Relaxed structures: Im-3m Li(110) on Pnma Sr3GeO(100)

8 cells of Li(110) on 1 of Sr3GeO(100), with [001] along [001]; the film is strained by +2.6% and +2.5% in the plane and −2.0% along its normal. The learned potential PET-MAD placed the film on the substrate, for up to three pairs of terminations. DFT then relaxed up to 6 Å on each side of the interface, with the rest of the substrate held and the rest of the film rigid, and the same atoms of each slab alone.

The interface (Ge14Li40O14Sr42), relaxed in r2SCAN+rVV10:
110
Lattice="7.1282 0 0 0 10.0686 0 0 0 50.4" pbc="T T F"
Sr 1.279 0.061 7.512
Sr 1.278 4.978 7.51
Sr 3.939 2.519 8.587
O 3.374 0.057 8.808
O 3.373 4.974 8.805
Sr 3.493 7.553 8.84
Ge 0.22 7.553 8.93
Ge 0.11 2.516 9.037
Sr 5.58 5.208 10.261
Sr 5.577 9.895 10.262
Sr 2.047 0.258 10.874
Sr 2.046 4.777 10.872
Ge 3.642 7.553 12.224
Sr 0.336 7.552 12.335
O 7.118 0.014 12.362
Sr 6.74 2.518 12.354
O 7.119 5.019 12.361
Ge 3.582 2.519 12.536
Sr 5.174 5.329 13.958
Sr 5.174 9.774 13.958
Sr 1.61 0.295 14.3
Sr 1.61 4.74 14.3
Ge 7.101 7.551 15.791
O 3.564 0 15.908
Sr 3.969 2.517 15.863
O 3.564 5.034 15.908
Ge 0.027 2.517 16.026
Sr 3.159 7.551 15.953
Sr 5.518 5.329 17.517
Sr 5.518 9.774 17.517
Sr 1.954 0.295 17.858
Sr 1.954 4.74 17.858
Ge 3.591 7.551 19.349
Sr 6.723 2.517 19.422
O 0 0 19.467
O 0 5.034 19.467
Sr 0.405 7.551 19.512
Ge 3.537 2.517 19.584
Sr 5.174 5.329 21.075
Sr 5.174 9.774 21.075
Sr 1.61 0.295 21.417
Sr 1.61 4.74 21.417
Ge 7.101 7.551 22.908
O 3.564 0 23.025
Sr 3.969 2.517 22.98
O 3.564 5.034 23.025
Ge 0.027 2.517 23.142
Sr 3.159 7.551 23.07
Sr 5.518 5.329 24.633
Sr 5.518 9.774 24.633
Sr 1.954 0.295 24.975
Sr 1.954 4.74 24.975
O 7.126 5.048 26.542
Ge 3.564 7.573 26.476
Sr 6.777 2.506 26.569
Sr 0.372 7.57 26.573
O 0 10.064 26.588
Ge 3.538 2.511 26.683
Sr 5.121 5.294 28.076
Sr 5.159 9.812 28.18
Sr 1.579 4.844 28.492
Sr 1.571 0.2 28.627
Ge 7.089 7.574 29.923
Sr 3.784 2.507 30
O 3.593 5.05 30.038
Ge 7.068 2.548 30.05
Sr 3.254 7.569 30.165
O 3.641 10.066 30.244
Li 2.326 4.859 31.431
Sr 5.721 5.157 31.467
Sr 5.83 9.988 31.732
Li 2.561 0.153 31.856
Li 0.753 2.625 32.754
Li 0.851 7.456 32.821
Li 4.175 2.7 33.732
Li 4.104 7.427 33.799
Li 2.419 5.069 34.124
Li 6.392 5.011 34.513
Li 0.976 0.048 34.921
Li 4.256 0.052 35.441
Li 6.243 7.76 35.897
Li 6.236 2.382 35.954
Li 2.366 2.563 36.004
Li 2.371 7.636 36.057
Li 4.304 5.09 36.291
Li 0.868 5.116 36.499
Li 2.557 0.114 38.507
Li 6.121 0.114 38.507
Li 0.775 2.631 38.507
Li 4.339 2.631 38.507
Li 2.557 5.148 38.507
Li 6.121 5.148 38.507
Li 0.775 7.665 38.507
Li 4.339 7.665 38.507
Li 0.774 0.097 40.889
Li 4.338 0.097 40.889
Li 2.556 2.614 40.889
Li 6.12 2.614 40.889
Li 0.774 5.131 40.889
Li 4.338 5.131 40.889
Li 2.556 7.649 40.889
Li 6.12 7.649 40.889
Li 2.553 0.113 43.222
Li 6.117 0.113 43.222
Li 0.771 2.63 43.222
Li 4.335 2.63 43.222
Li 2.553 5.147 43.222
Li 6.117 5.147 43.222
Li 0.771 7.664 43.222
Li 4.335 7.664 43.222

The strained slab of Im-3m Li(110) alone (Li40), relaxed in r2SCAN+rVV10:
40
Lattice="7.1282 0 0 0 10.0686 0 0 0 23.04" pbc="T T F"
Li 2.548 0.176 6.803
Li 6.125 0.153 6.801
Li 0.766 2.687 6.815
Li 4.341 2.675 6.812
Li 2.561 5.189 6.83
Li 6.12 5.203 6.823
Li 0.787 7.709 6.817
Li 4.324 7.721 6.816
Li 0.774 0.111 9.147
Li 4.339 0.111 9.143
Li 2.557 2.625 9.149
Li 6.125 7.66 9.149
Li 6.118 2.631 9.152
Li 0.778 5.146 9.157
Li 4.343 5.154 9.16
Li 2.56 7.662 9.16
Li 2.56 0.151 11.524
Li 6.125 0.151 11.524
Li 0.778 2.668 11.524
Li 4.343 2.668 11.524
Li 2.56 5.185 11.524
Li 6.125 5.185 11.524
Li 0.778 7.702 11.524
Li 4.343 7.702 11.524
Li 0.778 0.135 13.906
Li 4.342 0.135 13.906
Li 2.56 2.652 13.906
Li 6.124 2.652 13.906
Li 0.778 5.169 13.906
Li 4.342 5.169 13.906
Li 2.56 7.686 13.906
Li 6.124 7.686 13.906
Li 2.557 0.15 16.239
Li 6.121 0.15 16.239
Li 0.775 2.668 16.239
Li 4.339 2.668 16.239
Li 2.557 5.185 16.239
Li 6.121 5.185 16.239
Li 0.775 7.702 16.239
Li 4.339 7.702 16.239
